Relaxed point defects in TiB2O5 (Pbcn)

Each is one defect in a periodic cell, named by the atoms that it adds and removes. Nearby atoms may have rearranged, and its site needn't be the most stable one. Unless it was free, the lattice is the bulk crystal's, which may come from another functional.

One interstitial O atom (B32O81Ti16, charge -1, atomic moments summing to 0.9 μB), loosely relaxed in r2SCAN:
129
Lattice="6.4074 -9.8453 0 6.4074 9.8453 0 6.4074 0 10.5615" pbc="T T T"
O 8.564 -5.521 0.332
O 1.046 -0.634 0.334
O 8.555 4.294 0.282
O 7.444 -0.57 0.354
O 7.33 2.257 0.536
O 7.479 -7.628 0.591
O 8.494 7.078 0.592
O 8.495 -2.692 0.668
B 7.43 3.595 0.713
B 7.49 -6.267 0.753
B 2.097 -1.414 0.769
B 8.503 -1.322 0.794
O 4.01 1.344 1.087
O 6.407 -5.628 1.317
Ti 9.602 -3.995 1.317
O 9.603 -0.685 1.33
Ti 12.83 0.919 1.311
Ti 6.156 1.027 1.336
O 6.427 4.342 1.3
Ti 9.612 5.789 1.286
O 3.172 -0.807 1.368
B 5.337 -6.287 1.872
B 4.276 -1.423 1.902
B 10.679 -1.337 1.879
O 4.316 -2.78 2.019
O 10.709 -2.693 2.02
O 11.731 2.202 2.03
B 5.459 3.721 2.051
O 5.326 -0.637 2.331
O 11.752 -0.58 2.32
O 10.664 4.305 2.301
O 10.715 -5.439 2.391
O 5.628 2.432 2.435
O 7.433 0.559 2.926
O 13.905 0.577 2.935
O 8.539 5.488 2.931
O 8.544 -4.342 2.963
O 8.548 -7.147 3.222
O 8.517 2.675 3.208
O 7.496 7.61 3.222
O 7.523 -2.217 3.287
B 8.569 -8.508 3.371
B 7.484 -3.578 3.407
B 8.501 1.31 3.354
B 7.48 6.253 3.374
O 6.395 -4.221 3.943
Ti 12.824 -0.928 3.945
O 9.585 0.673 3.933
Ti 9.594 3.969 3.931
O 6.405 5.613 3.949
Ti 9.607 -5.854 3.973
Ti 6.419 -0.914 3.954
O 3.228 0.698 3.955
B 5.314 -3.571 4.497
B 11.744 -3.58 4.523
B 10.664 1.316 4.493
O 5.301 -2.213 4.648
B 4.276 1.35 4.564
O 10.681 2.678 4.646
O 11.737 -2.223 4.668
O 10.641 -7.144 4.775
O 11.741 0.568 4.931
O 10.658 5.507 4.931
O 10.679 -4.333 4.975
O 5.355 0.602 4.989
O 8.534 -5.492 5.589
O 7.475 -0.585 5.603
O 13.898 -0.575 5.553
O 8.539 4.338 5.561
O 8.514 -2.703 5.902
O 7.521 2.216 5.897
O 13.905 2.22 5.867
O 8.516 7.149 5.872
B 8.54 -1.344 6.045
B 14.953 -1.339 6.014
B 7.485 3.576 6.02
B 13.883 3.574 6.023
O 12.81 -5.625 6.567
Ti 9.608 -3.996 6.602
O 9.62 -0.702 6.6
O 16.032 -0.697 6.577
Ti 6.438 0.922 6.625
Ti 12.806 0.913 6.585
O 12.809 4.221 6.586
Ti 9.603 5.848 6.583
B 10.706 -1.35 7.15
B 11.726 3.57 7.126
B 10.693 8.495 7.145
B 11.748 -6.271 7.153
O 11.709 2.211 7.25
O 11.755 -7.624 7.338
O 10.701 -2.712 7.308
O 10.711 7.137 7.284
O 10.678 -5.516 7.588
O 5.35 -0.593 7.6
O 11.785 -0.611 7.558
O 10.66 4.331 7.556
O 8.539 -4.358 8.231
O 14.952 -4.336 8.197
O 13.912 0.567 8.179
O 7.485 0.567 8.255
O 7.507 -2.235 8.531
O 14.954 2.681 8.494
O 13.949 -2.204 8.554
B 14.96 1.322 8.647
O 8.51 2.692 8.556
B 13.906 -3.556 8.661
B 13.883 6.251 8.673
B 8.538 1.336 8.77
Ti 9.621 -5.873 9.223
O 12.823 -4.214 9.213
Ti 6.418 -0.932 9.229
O 16.026 0.68 9.235
Ti 9.644 3.972 9.226
O 12.797 5.616 9.226
Ti 12.825 -0.892 9.273
O 9.53 0.71 9.439
B 11.747 -3.57 9.778
B 17.099 1.325 9.8
B 11.725 6.272 9.792
O 10.709 -7.162 9.948
O 11.712 -2.217 9.935
O 10.77 2.756 9.88
O 11.718 7.63 9.932
O 11.853 0.583 10.081
O 10.683 -4.35 10.217
O 18.166 0.569 10.243
B 10.598 1.338 10.15
O 10.651 5.536 10.234

One interstitial Ti atom (B32O80Ti17, charge +4), loosely relaxed in r2SCAN:
129
Lattice="6.4074 -9.8453 0 6.4074 9.8453 0 6.4074 0 10.5615" pbc="T T T"
O 7.479 -0.569 0.278
O 1.049 -0.524 0.335
O 8.555 4.339 0.343
O 8.619 -5.614 0.459
O 8.535 -2.668 0.548
O 2.109 -2.632 0.631
O 7.708 -7.651 0.734
B 7.406 -6.297 0.721
B 8.556 -1.306 0.721
O 7.482 2.214 0.662
B 2.122 -1.28 0.768
B 7.552 3.568 0.844
O 6.314 -5.655 1.126
Ti 9.609 -3.88 1.315
O 9.61 -0.669 1.317
O 3.203 -0.594 1.317
Ti 6.504 0.81 1.259
Ti 3.202 2.683 1.315
Ti 9.611 5.913 1.317
Ti 12.715 0.811 1.372
O 6.498 4.189 1.51
B 5.261 -6.277 1.791
B 4.283 -1.28 1.866
B 10.663 -1.306 1.912
O 5.103 2.193 1.9
B 5.406 3.548 1.913
O 4.295 -2.632 2.006
O 11.738 2.214 1.972
O 10.684 -2.668 2.086
O 4.193 4.23 2.177
O 5.357 -0.525 2.298
O 10.665 4.339 2.292
O 11.741 -0.57 2.355
O 7.454 0.621 2.919
O 8.768 -7.261 3.037
O 8.589 -4.373 2.958
O 13.841 0.604 3.033
O 8.574 5.542 2.961
O 7.531 -2.229 3.228
O 8.519 2.717 3.229
O 7.476 7.643 3.266
B 7.512 -3.586 3.393
B 8.541 1.362 3.381
B 7.497 6.277 3.397
B 8.529 -8.592 3.484
O 6.439 -4.243 3.937
O 9.6 0.696 3.939
Ti 9.62 3.988 3.949
O 6.416 5.616 3.949
Ti 6.424 -0.947 3.964
Ti 12.817 -0.948 4.044
O 3.144 0.653 4.142
Ti 9.672 -5.749 4.153
B 5.366 -3.591 4.495
B 11.782 -3.584 4.548
B 10.667 1.332 4.534
O 5.33 -2.234 4.637
B 4.255 1.314 4.623
O 10.676 -7.152 4.715
O 10.702 2.693 4.668
O 11.731 -2.244 4.751
O 10.705 5.498 4.947
O 10.69 -4.36 4.957
O 5.347 0.58 4.976
O 11.723 0.563 4.995
O 8.526 -5.531 5.577
O 7.466 -0.596 5.568
O 13.876 -0.577 5.626
O 8.558 4.345 5.592
O 13.865 2.213 5.783
O 8.538 7.165 5.837
O 8.527 -2.717 5.889
O 7.491 2.23 5.872
B 8.536 -1.347 6.006
B 13.848 3.55 6.007
B 7.477 3.591 6.023
B 14.958 -1.324 6.052
Ti 9.626 5.888 6.495
O 12.814 -5.606 6.597
O 9.61 -0.693 6.554
O 16.016 -0.693 6.641
Ti 6.406 0.946 6.597
Ti 12.814 0.919 6.598
O 12.813 4.214 6.597
Ti 9.592 -3.959 6.7
B 10.667 -1.324 7.143
B 11.743 -6.255 7.172
B 11.779 3.55 7.188
B 10.682 8.497 7.189
O 11.729 -7.616 7.32
O 10.691 7.128 7.308
O 10.68 -2.68 7.36
O 11.761 2.213 7.411
O 10.663 -5.5 7.604
O 5.347 -0.597 7.624
O 11.751 -0.579 7.568
O 10.694 4.315 7.62
O 14.937 -4.363 8.239
O 8.514 -4.348 8.247
O 7.465 0.581 8.219
O 13.904 0.564 8.201
O 13.899 -2.245 8.447
O 8.546 2.694 8.475
O 14.926 2.693 8.527
B 13.847 -3.585 8.648
O 7.483 -2.233 8.56
B 8.559 1.315 8.571
B 14.96 1.332 8.661
B 13.855 6.255 8.7
Ti 9.547 4.095 9.047
O 9.668 0.651 9.052
Ti 9.6 -5.856 9.245
O 12.805 -4.229 9.247
Ti 6.388 -0.945 9.229
Ti 12.811 -0.947 9.151
O 16.027 0.696 9.257
O 12.782 5.603 9.258
B 10.69 1.253 9.711
B 11.723 -3.568 9.799
B 17.086 1.362 9.814
B 11.708 6.261 9.802
O 11.745 -2.203 9.932
O 10.701 -7.128 9.965
O 11.69 7.618 9.968
O 10.646 -4.303 10.235
O 11.786 0.603 10.161
O 10.452 2.584 10.157
O 10.632 5.474 10.236
O 18.172 0.62 10.277

One interstitial Ti atom (B32O80Ti17, charge +3, atomic moments summing to 0.9 μB), loosely relaxed in r2SCAN:
129
Lattice="6.4074 -9.8453 0 6.4074 9.8453 0 6.4074 0 10.5615" pbc="T T T"
O 7.48 -0.583 0.284
O 1.052 -0.524 0.335
O 8.557 4.345 0.333
O 8.602 -5.618 0.402
O 8.534 -2.69 0.564
O 2.113 -2.633 0.631
O 7.656 -7.658 0.724
B 7.412 -6.291 0.723
B 8.553 -1.329 0.729
O 7.499 2.219 0.651
B 2.123 -1.28 0.768
B 7.544 3.576 0.826
O 6.323 -5.646 1.157
Ti 9.61 -3.933 1.316
O 9.61 -0.688 1.317
O 3.203 -0.593 1.316
Ti 6.507 0.829 1.257
Ti 3.202 2.56 1.318
Ti 9.611 5.905 1.316
Ti 12.713 0.83 1.375
O 6.49 4.199 1.476
B 5.269 -6.27 1.807
B 4.282 -1.28 1.865
B 10.667 -1.329 1.905
O 5.156 2.188 1.909
B 5.4 3.555 1.91
O 4.292 -2.633 2.005
O 11.721 2.218 1.981
O 10.685 -2.69 2.072
O 4.212 4.228 2.232
O 11.741 -0.584 2.349
O 5.354 -0.525 2.298
O 10.664 4.345 2.301
O 8.571 -4.364 2.949
O 7.459 0.617 2.921
O 13.835 0.606 3.03
O 8.568 5.536 2.958
O 8.657 -7.204 3.141
O 7.518 -2.225 3.231
O 8.518 2.717 3.236
O 7.48 7.636 3.266
B 7.499 -3.584 3.388
B 8.54 1.362 3.383
B 7.49 6.272 3.398
B 8.501 -8.545 3.508
O 6.426 -4.237 3.939
O 9.602 0.698 3.941
Ti 6.418 -0.941 3.959
Ti 12.814 -0.947 4.031
Ti 9.616 3.994 3.959
O 6.411 5.612 3.951
Ti 9.651 -5.787 4.093
O 3.142 0.668 4.114
B 5.354 -3.587 4.503
B 11.765 -3.591 4.541
B 10.669 1.336 4.533
O 5.324 -2.227 4.641
B 4.253 1.318 4.608
O 10.693 -7.154 4.703
O 11.726 -2.244 4.731
O 10.702 2.696 4.669
O 10.68 -4.359 4.956
O 5.339 0.573 4.977
O 11.724 0.567 4.992
O 10.697 5.503 4.958
O 8.533 -5.527 5.582
O 7.466 -0.589 5.569
O 13.875 -0.582 5.621
O 8.554 4.343 5.592
O 13.873 2.216 5.806
O 8.52 -2.71 5.889
O 7.491 2.228 5.873
O 8.536 7.158 5.86
B 8.535 -1.343 6.009
B 7.477 3.589 6.025
B 13.858 3.56 6.013
B 14.954 -1.33 6.054
Ti 9.625 5.873 6.535
O 12.814 -5.608 6.597
O 9.611 -0.693 6.559
O 16.015 -0.693 6.637
Ti 6.407 0.945 6.596
Ti 12.814 0.924 6.597
O 12.813 4.219 6.597
Ti 9.595 -3.973 6.663
B 10.672 -1.33 7.141
B 11.743 -6.257 7.17
B 11.769 3.559 7.182
B 10.684 8.502 7.186
O 11.728 -7.618 7.318
O 10.682 -2.687 7.338
O 10.7 7.136 7.309
O 11.754 2.215 7.387
O 10.668 -5.502 7.604
O 5.346 -0.589 7.623
O 11.752 -0.583 7.573
O 10.688 4.319 7.615
O 14.947 -4.36 8.24
O 8.523 -4.343 8.237
O 7.472 0.575 8.217
O 13.902 0.568 8.203
O 13.902 -2.243 8.467
O 8.529 2.693 8.489
O 14.926 2.696 8.525
O 7.489 -2.227 8.556
B 8.559 1.318 8.586
B 13.863 -3.591 8.656
B 14.957 1.336 8.662
B 13.866 6.259 8.693
O 9.669 0.668 9.082
Ti 9.569 4.059 9.103
Ti 9.604 -5.85 9.236
O 12.81 -4.233 9.246
Ti 6.393 -0.938 9.233
Ti 12.813 -0.946 9.164
O 16.024 0.698 9.254
O 12.794 5.61 9.256
B 10.718 1.3 9.688
B 11.73 -3.573 9.799
B 17.086 1.362 9.812
B 11.72 6.263 9.808
O 11.741 -2.208 9.931
O 10.702 -7.128 9.957
O 11.703 7.622 9.965
O 10.561 2.642 10.054
O 10.652 -4.308 10.237
O 11.791 0.606 10.165
O 10.649 5.483 10.246
O 18.167 0.616 10.274

One interstitial B atom (B33O80Ti16, charge +3), loosely relaxed in r2SCAN:
129
Lattice="6.4074 -9.8453 0 6.4074 9.8453 0 6.4074 0 10.5615" pbc="T T T"
O 3.832 2.503 0.189
O 1.041 -0.577 0.308
O 7.473 -0.57 0.291
O 8.591 4.338 0.296
O 7.273 -7.623 0.393
O 8.544 -2.681 0.541
O 8.636 -5.726 0.596
O 7.535 2.216 0.594
O 8.505 7.161 0.627
B 7.333 -6.327 0.74
B 8.546 -1.304 0.716
B 7.55 3.574 0.745
B 2.112 -1.327 0.759
O 6.344 -5.616 1.316
Ti 9.614 -3.883 1.318
O 3.203 -0.67 1.315
O 9.61 -0.688 1.316
Ti 12.702 0.895 1.274
B 3.202 3.131 1.318
O 6.47 4.229 1.319
Ti 9.61 5.874 1.317
Ti 6.517 0.901 1.37
B 5.262 -6.268 1.89
B 4.293 -1.327 1.873
B 10.673 -1.306 1.918
B 5.483 3.518 1.897
O 4.306 -2.684 2.009
O 11.683 2.22 2.038
O 4.179 4.116 2.039
O 10.674 -2.682 2.094
O 5.539 2.223 2.245
O 5.365 -0.577 2.321
O 11.746 -0.572 2.342
O 10.63 4.341 2.34
O 8.977 -7.339 2.453
O 13.916 0.63 2.831
B 8.718 -8.621 3.014
O 8.581 -4.404 2.951
O 7.545 0.509 2.955
O 8.556 5.519 2.958
O 7.531 -2.273 3.225
O 8.507 2.668 3.282
O 7.522 7.652 3.259
B 7.496 -3.62 3.399
B 8.573 1.308 3.422
B 7.497 6.287 3.368
O 3.251 0.673 3.829
Ti 6.43 -0.962 3.945
O 6.384 5.641 3.876
O 6.428 -4.268 3.962
Ti 12.857 -0.899 3.964
O 9.651 0.68 3.978
Ti 9.588 3.967 3.967
Ti 9.674 -5.718 4.087
B 5.362 -3.601 4.521
B 11.763 -3.533 4.472
B 4.284 1.321 4.459
B 10.711 1.351 4.531
O 10.582 -7.152 4.644
O 5.344 -2.244 4.658
O 11.742 -2.198 4.677
O 10.714 2.71 4.68
O 10.673 -4.328 4.888
O 5.357 0.615 4.928
O 11.787 0.596 4.958
O 10.693 5.499 4.975
O 8.515 -5.515 5.512
O 7.459 -0.588 5.587
O 13.894 -0.56 5.588
O 8.561 4.349 5.63
O 13.896 2.224 5.838
O 8.531 -2.699 5.884
O 7.523 2.224 5.927
O 8.516 7.164 5.88
B 8.527 -1.332 6.032
B 14.959 -1.314 6.031
B 13.856 3.563 6.004
B 7.49 3.582 6.052
Ti 9.631 5.899 6.524
O 12.813 -5.613 6.596
O 9.59 -0.681 6.611
O 16.038 -0.682 6.582
Ti 6.408 0.935 6.596
Ti 12.815 0.935 6.597
O 12.814 4.226 6.597
Ti 9.588 -3.953 6.669
B 11.73 -6.264 7.141
B 10.667 -1.313 7.163
B 11.771 3.564 7.19
B 10.693 8.514 7.162
O 11.699 -7.622 7.266
O 10.7 -2.681 7.316
O 10.689 7.146 7.312
O 11.73 2.224 7.355
O 10.661 -5.497 7.567
O 5.354 -0.587 7.605
O 11.733 -0.558 7.603
O 10.705 4.331 7.683
O 8.525 -4.346 8.22
O 13.84 0.598 8.238
O 14.954 -4.329 8.305
O 7.456 0.614 8.268
O 7.469 -2.244 8.538
O 13.886 -2.198 8.519
O 14.913 2.711 8.514
O 8.639 2.693 8.553
B 13.864 -3.534 8.721
B 8.528 1.321 8.737
B 14.917 1.352 8.664
B 13.857 6.245 8.675
Ti 9.542 4.132 9.109
Ti 9.63 -5.879 9.226
Ti 6.381 -0.967 9.246
Ti 12.767 -0.898 9.224
O 15.976 0.68 9.216
O 12.791 5.577 9.234
O 12.835 -4.203 9.317
O 9.563 0.676 9.367
B 11.723 -3.557 9.827
B 17.056 1.307 9.772
B 11.724 6.227 9.797
O 10.716 -7.178 9.91
O 11.699 -2.192 9.939
O 11.689 7.574 9.971
O 10.663 -4.325 10.236
O 18.084 0.508 10.239
B 10.501 1.223 10.187
O 10.638 5.442 10.24
O 11.714 0.633 10.368

One interstitial B atom (B33O80Ti16, charge +2, atomic moments summing to 0.9 μB), loosely relaxed in r2SCAN:
129
Lattice="6.4074 -9.8453 0 6.4074 9.8453 0 6.4074 0 10.5615" pbc="T T T"
O 3.827 2.468 0.195
O 1.039 -0.579 0.316
O 7.478 -0.573 0.286
O 8.596 4.335 0.302
O 7.268 -7.633 0.405
O 8.541 -2.687 0.544
O 8.63 -5.745 0.62
O 7.543 2.21 0.585
O 8.509 7.159 0.622
B 7.33 -6.337 0.749
B 8.546 -1.312 0.715
B 7.557 3.567 0.747
B 2.111 -1.33 0.759
O 6.335 -5.623 1.312
Ti 9.61 -3.898 1.317
O 3.202 -0.673 1.315
O 9.61 -0.695 1.316
Ti 12.698 0.895 1.28
B 3.203 3.106 1.318
O 6.478 4.222 1.322
Ti 9.609 5.867 1.317
Ti 6.522 0.897 1.357
B 5.256 -6.277 1.887
B 4.292 -1.331 1.873
B 10.673 -1.313 1.918
B 5.484 3.507 1.887
O 4.301 -2.687 2.013
O 11.677 2.211 2.046
O 4.184 4.099 2.016
O 10.677 -2.687 2.091
O 5.546 2.212 2.232
O 5.366 -0.581 2.314
O 11.741 -0.574 2.346
O 10.626 4.337 2.332
O 8.984 -7.373 2.445
O 13.915 0.618 2.834
O 8.578 -4.394 2.945
B 8.724 -8.641 3.018
O 7.548 0.507 2.951
O 8.541 5.519 2.951
O 7.533 -2.267 3.23
O 8.51 2.669 3.271
O 7.515 7.654 3.259
B 7.498 -3.617 3.396
B 8.573 1.311 3.416
B 7.484 6.29 3.373
O 3.252 0.652 3.839
O 6.376 5.649 3.893
O 6.425 -4.267 3.951
Ti 6.429 -0.965 3.955
Ti 12.857 -0.896 3.987
O 9.652 0.684 3.975
Ti 9.585 3.977 3.97
Ti 9.687 -5.745 4.061
B 5.353 -3.607 4.51
B 11.755 -3.532 4.511
B 4.288 1.302 4.473
B 10.711 1.357 4.53
O 10.61 -7.185 4.66
O 5.344 -2.249 4.655
O 11.752 -2.186 4.693
O 10.707 2.714 4.681
O 5.359 0.58 4.938
O 10.679 5.501 4.95
O 10.678 -4.3 4.954
O 11.79 0.609 4.959
O 8.542 -5.47 5.596
O 7.464 -0.583 5.586
O 13.896 -0.546 5.596
O 8.544 4.354 5.601
O 13.89 2.265 5.838
O 8.516 -2.692 5.897
O 7.512 2.226 5.91
O 8.518 7.169 5.878
B 8.53 -1.329 6.037
B 14.956 -1.315 6.034
B 7.484 3.585 6.042
B 13.875 3.614 6.026
Ti 9.631 5.891 6.541
O 12.814 -5.614 6.597
O 9.595 -0.675 6.604
O 16.033 -0.675 6.589
Ti 6.407 0.932 6.594
Ti 12.814 0.985 6.596
O 12.813 4.267 6.598
Ti 9.591 -3.956 6.652
B 11.736 -6.262 7.153
B 10.671 -1.315 7.161
B 11.75 3.615 7.169
B 10.69 8.517 7.157
O 11.709 -7.621 7.283
O 10.701 -2.675 7.32
O 10.703 7.154 7.299
O 11.735 2.265 7.354
O 10.677 -5.493 7.596
O 5.351 -0.583 7.608
O 11.732 -0.546 7.597
O 10.676 4.375 7.602
O 8.539 -4.346 8.245
O 14.949 -4.302 8.243
O 13.837 0.612 8.236
O 7.454 0.583 8.255
O 7.469 -2.249 8.541
O 13.877 -2.187 8.504
O 8.608 2.661 8.533
O 14.92 2.715 8.512
B 13.873 -3.533 8.685
B 8.526 1.304 8.722
B 14.917 1.358 8.664
B 13.866 6.238 8.686
Ti 9.533 4.094 9.135
Ti 9.634 -5.87 9.225
Ti 6.383 -0.966 9.238
Ti 12.768 -0.895 9.206
O 15.975 0.685 9.219
O 12.795 5.578 9.246
O 12.844 -4.196 9.302
O 9.561 0.652 9.355
B 11.736 -3.555 9.821
B 17.055 1.311 9.778
B 11.722 6.23 9.8
O 10.712 -7.176 9.922
O 11.705 -2.191 9.94
O 11.688 7.58 9.966
O 10.679 -4.325 10.243
O 18.08 0.507 10.244
B 10.494 1.203 10.18
O 10.642 5.452 10.247
O 11.712 0.618 10.364

O in place of one Ti atom (B32O81Ti15, charge -2), loosely relaxed in r2SCAN:
128
Lattice="6.4074 -9.8453 0 6.4074 9.8453 0 6.4074 0 10.5615" pbc="T T T"
O 1.193 -0.608 0.147
O 8.544 -5.49 0.289
O 7.438 -0.615 0.313
O 8.558 4.31 0.35
O 8.49 -2.734 0.598
O 7.492 2.2 0.612
O 8.541 7.125 0.626
B 2.167 -1.337 0.701
B 7.449 -6.142 0.758
B 8.508 -1.376 0.75
B 7.485 3.558 0.772
O 7.529 -7.513 0.86
O 6.243 -8.105 1.186
O 6.329 -5.485 1.179
Ti 9.629 -4.003 1.315
O 3.245 -0.715 1.298
O 9.563 -0.722 1.321
Ti 6.403 0.9 1.317
O 6.404 4.2 1.328
Ti 9.583 5.849 1.327
B 5.386 -6.113 1.946
B 4.294 -1.368 1.878
B 10.639 -1.346 1.921
B 5.32 3.557 1.879
O 4.313 -2.725 2.039
O 10.668 -2.726 2.019
O 5.31 2.197 2.022
O 5.368 -0.611 2.316
O 12.02 2.413 2.318
O 4.25 4.31 2.306
O 10.683 4.371 2.38
O 11.619 -0.612 2.453
O 8.535 -4.374 2.947
O 7.475 0.586 2.936
O 8.53 5.501 2.961
O 7.516 -2.241 3.241
O 8.505 2.717 3.229
O 7.483 7.626 3.2
O 13.897 0.541 3.297
O 8.545 -7.163 3.379
B 7.488 -3.597 3.39
B 8.524 1.358 3.389
B 7.454 6.291 3.389
B 8.548 -8.54 3.539
Ti 12.8 -0.838 3.836
O 6.395 -4.234 3.941
Ti 9.625 -5.861 3.984
Ti 6.43 -0.931 3.951
O 3.317 0.713 3.968
O 9.584 0.719 3.97
Ti 9.57 4.013 3.984
O 6.399 5.633 3.973
B 5.325 -3.58 4.512
B 4.379 1.379 4.491
B 10.658 1.353 4.544
B 11.753 -3.533 4.571
O 10.804 -7.107 4.653
O 5.328 -2.224 4.667
O 10.666 2.717 4.673
O 11.754 -2.209 4.758
O 5.447 0.61 4.91
O 10.68 -4.339 4.987
O 11.694 0.592 5.013
O 10.664 5.515 4.96
O 8.551 -5.537 5.621
O 7.509 -0.61 5.553
O 8.532 4.345 5.602
O 13.82 -0.613 5.727
O 8.527 -2.742 5.855
O 7.532 2.209 5.897
O 13.92 2.189 5.936
O 8.508 7.132 5.903
B 8.548 -1.388 6.021
B 7.479 3.554 6.047
B 14.908 -1.346 6.079
B 13.889 3.545 6.057
O 12.812 -5.651 6.618
Ti 9.606 -4.022 6.61
O 9.616 -0.743 6.588
O 16.024 -0.716 6.585
Ti 6.425 0.879 6.609
Ti 12.797 0.881 6.577
O 12.796 4.197 6.583
Ti 9.602 5.869 6.601
B 11.721 3.547 7.148
B 10.723 8.492 7.098
B 11.73 -6.31 7.155
B 10.68 -1.387 7.165
O 11.712 -7.666 7.282
O 11.681 2.201 7.295
O 10.702 7.128 7.299
O 10.686 -2.738 7.353
O 5.415 -0.633 7.439
O 10.661 -5.554 7.601
O 11.723 -0.612 7.628
O 10.659 4.326 7.593
O 8.535 -4.36 8.224
O 14.947 -4.339 8.24
O 7.538 0.569 8.162
O 13.77 0.611 8.285
O 7.454 -2.239 8.427
O 13.896 -2.222 8.533
O 8.498 2.705 8.588
O 14.83 2.736 8.555
B 13.866 6.284 8.631
B 13.875 -3.58 8.67
B 8.557 1.339 8.655
B 14.837 1.377 8.704
Ti 9.595 -5.868 9.245
O 12.788 -4.227 9.206
Ti 12.786 -0.936 9.239
O 9.649 0.713 9.2
O 15.898 0.703 9.219
Ti 9.627 4.005 9.228
O 12.813 5.612 9.235
Ti 6.427 -0.869 9.331
B 17.07 1.293 9.653
B 11.711 -3.591 9.786
O 18.136 0.521 9.832
B 10.701 1.357 9.79
B 11.76 6.278 9.813
O 10.721 2.716 9.945
O 17.068 2.66 9.898
O 11.702 -2.236 9.957
O 11.739 7.614 9.999
O 10.651 -4.352 10.229
O 10.679 5.496 10.239
O 11.745 0.586 10.255

O in place of one Ti atom (B32O81Ti15, charge -4), loosely relaxed in r2SCAN:
128
Lattice="6.4074 -9.8453 0 6.4074 9.8453 0 6.4074 0 10.5615" pbc="T T T"
O 8.494 -5.648 0.242
O 1.09 -0.674 0.26
B 7.437 -6.581 0.394
O 7.399 -0.655 0.408
O 8.615 4.303 0.365
O 8.435 -2.793 0.592
O 2.167 -2.731 0.639
O 7.474 2.229 0.631
B 8.451 -1.446 0.845
B 2.121 -1.348 0.764
B 7.519 3.589 0.779
O 11.218 1.213 0.919
O 6.381 -6.175 1.208
Ti 9.556 -4.112 1.247
Ti 6.414 0.923 1.341
O 6.433 4.235 1.336
Ti 9.648 5.846 1.318
O 3.19 -0.71 1.382
O 9.476 -0.846 1.502
O 10.771 2.306 1.742
B 11.55 3.432 1.699
B 4.278 -1.335 1.917
B 5.347 3.577 1.868
O 10.644 -2.856 1.995
O 4.349 -2.693 2.039
B 10.576 -1.485 2.023
O 5.331 2.226 2.052
O 4.253 4.307 2.276
O 5.344 -0.56 2.357
O 10.82 4.443 2.353
O 11.558 -0.789 2.618
O 8.531 -4.356 2.942
O 7.503 0.631 2.967
O 8.591 5.532 2.957
O 7.515 -2.2 3.233
O 7.545 7.65 3.245
O 8.562 -7.167 3.282
O 13.849 0.586 3.28
O 8.522 2.765 3.287
B 7.507 -3.554 3.395
B 8.549 1.405 3.441
B 7.51 6.309 3.393
B 8.533 -8.533 3.522
Ti 9.632 -5.856 3.939
Ti 12.816 -0.849 3.913
Ti 9.68 4.046 3.932
O 6.443 5.635 3.938
O 6.436 -4.187 3.981
Ti 6.437 -0.867 3.987
O 3.277 0.71 4.011
O 9.599 0.762 4.044
B 5.357 -3.533 4.514
B 4.37 1.369 4.511
O 10.776 -7.107 4.641
B 11.81 -3.551 4.584
B 10.705 1.374 4.583
O 10.784 2.741 4.63
O 5.34 -2.179 4.673
O 11.858 -2.245 4.867
O 5.454 0.632 4.905
O 10.692 5.558 4.934
O 10.715 -4.338 4.954
O 11.727 0.602 5.081
O 7.569 -0.568 5.543
O 8.59 -5.517 5.581
O 8.613 4.355 5.575
O 8.598 -2.698 5.816
O 13.878 -0.56 5.766
O 7.596 2.221 5.859
O 13.973 2.21 5.937
O 8.54 7.178 5.915
B 8.597 -1.349 6.015
B 7.556 3.56 6.012
B 13.941 3.567 6.036
B 14.961 -1.307 6.116
O 12.856 4.236 6.546
O 12.884 -5.623 6.567
Ti 9.646 -4.001 6.596
O 9.647 -0.708 6.62
O 16.083 -0.692 6.624
Ti 9.63 5.876 6.586
Ti 6.545 0.905 6.709
Ti 12.864 0.915 6.655
B 10.815 8.488 7.039
B 11.789 -6.279 7.092
B 11.783 3.604 7.131
O 11.766 -7.624 7.213
B 10.704 -1.352 7.201
O 10.767 7.127 7.243
O 5.547 -0.689 7.295
O 11.768 2.26 7.316
O 10.712 -2.707 7.37
O 10.719 -5.507 7.525
O 10.734 4.394 7.543
O 11.738 -0.567 7.675
O 8.56 -4.343 8.174
O 14.997 -4.258 8.238
O 7.502 0.694 8.289
O 7.525 -2.219 8.432
O 13.85 0.62 8.368
O 8.656 2.803 8.426
O 13.912 -2.164 8.554
O 14.879 2.737 8.589
B 13.903 6.311 8.62
B 13.923 -3.522 8.685
B 14.886 1.401 8.927
Ti 9.686 -5.868 9.194
O 12.843 -4.188 9.226
B 8.276 1.602 9.181
Ti 9.686 4.015 9.18
O 12.849 5.631 9.234
Ti 12.802 -0.88 9.285
Ti 6.429 -0.84 9.317
O 18.047 0.433 9.518
O 9.481 0.85 9.557
O 10.802 -7.094 9.734
O 15.788 0.828 9.726
B 11.753 -3.559 9.788
B 11.775 6.291 9.801
B 10.639 1.41 9.917
O 11.705 7.617 9.95
O 11.71 -2.21 9.952
O 10.813 2.774 9.965
B 17.133 1.317 10.101
O 10.714 -4.336 10.239
O 10.694 5.504 10.241
O 13.885 -7.763 10.325
O 11.727 0.599 10.299
